Relaxed structures: Pm-3m SrTiO3(110) on Fm-3m CeO2(110)

1 cell of SrTiO3(110) on 1 of CeO2(110), with [001] along [1-10]; the film is strained by −1.7% and −1.7% in the plane and +1.2% along its normal. The learned potential PET-MAD placed the film on the substrate, for up to three pairs of terminations. DFT then relaxed up to 6 Å on each side of the interface, with the rest of the substrate held and the rest of the film rigid, and the same atoms of each slab alone.

The interface (10 Ce, 41 O, 7 Sr and 7 Ti atoms), relaxed in r2SCAN+rVV10:
65
Lattice="3.8341 0 0 0 5.4222 0 0 0 51.2" pbc="T T F"
O 0 1.415 6.559
O 3.826 3.987 6.564
Ce 1.918 2.706 6.688
Ce 0.001 5.419 8.323
O 1.92 1.36 8.434
O 1.917 4.057 8.435
O 3.833 4.06 10.35
O 0.001 1.354 10.351
Ce 1.918 2.711 10.395
Ce 0 0 12.259
O 1.917 1.355 12.259
O 1.917 4.067 12.259
O 0 1.355 14.176
Ce 1.917 2.711 14.176
O 0 4.067 14.176
Ce 0 0 16.093
O 1.917 1.355 16.093
O 1.917 4.067 16.093
O 0 1.355 18.01
Ce 1.917 2.711 18.01
O 0 4.067 18.01
O 1.917 1.349 19.931
O 1.917 4.062 19.92
Ce 0 5.417 19.9
O 0 4.055 21.811
O 0 1.354 21.852
Ce 1.917 2.712 21.901
Ce 0 5.402 23.63
O 1.917 4.117 23.667
O 1.918 1.377 23.916
O 0.001 4.539 25.744
Sr 1.918 3.035 26.047
O 1.919 0.547 26.997
Ti 0.001 0.331 27.154
O 0.002 2.167 27.843
O 0.002 4.752 28.604
Ti 3.832 3.009 29.555
O 1.919 3.018 29.679
Sr 1.918 0.285 29.831
O 0.002 1.615 30.92
O 0.002 4.317 31.131
Ti 0.002 0.31 32.427
O 1.919 0.31 32.427
Sr 1.919 3.022 32.427
O 0.002 1.666 33.823
O 0.002 4.377 33.823
Sr 1.919 0.31 35.22
Ti 0.002 3.022 35.22
O 1.919 3.022 35.22
O 0.002 1.666 36.616
O 0.002 4.377 36.616
Ti 0.002 0.31 38.012
O 1.919 0.31 38.012
Sr 1.919 3.022 38.012
O 0.002 1.666 39.408
O 0.002 4.377 39.408
Sr 1.92 0.284 40.767
Ti 0.002 2.959 40.815
O 1.919 3.039 40.807
O 0.004 4.522 42.087
O 0.002 1.786 42.283
Sr 1.919 2.939 43.549
Ti 0.003 0.037 43.645
O 1.921 0.476 43.812
O 0.002 4.045 44.667

The strained slab of Pm-3m SrTiO3(110) alone (21 O, 7 Sr and 7 Ti atoms), relaxed in r2SCAN+rVV10:
35
Lattice="3.8341 0 0 0 5.4222 0 0 0 32" pbc="T T F"
O 0.002 4.084 6.57
O 1.918 0.504 7.428
Ti 0.001 0.075 7.589
Sr 1.918 2.974 7.659
O 0.002 1.823 8.915
O 0.001 4.56 9.154
Ti 0.001 2.978 10.397
O 1.918 3.065 10.403
Sr 1.918 0.307 10.45
O 0.001 1.652 11.765
O 0.001 4.362 11.852
Ti 0.001 0.304 13.201
O 1.918 0.304 13.201
Sr 1.918 3.015 13.201
O 0.001 1.659 14.598
O 0.001 4.371 14.598
Sr 1.918 0.304 15.994
Ti 0.001 3.015 15.994
O 1.918 3.015 15.994
O 0.001 1.659 17.39
O 0.001 4.371 17.39
Ti 0.001 0.304 18.786
O 1.918 0.304 18.786
Sr 1.918 3.015 18.786
O 0.001 1.659 20.182
O 0.001 4.371 20.182
Sr 1.919 0.278 21.541
Ti 0.001 2.952 21.589
O 1.919 3.033 21.581
O 0.003 4.516 22.861
O 0.001 1.78 23.057
Sr 1.918 2.933 24.323
Ti 0.002 0.03 24.419
O 1.92 0.469 24.586
O 0.001 4.038 25.441
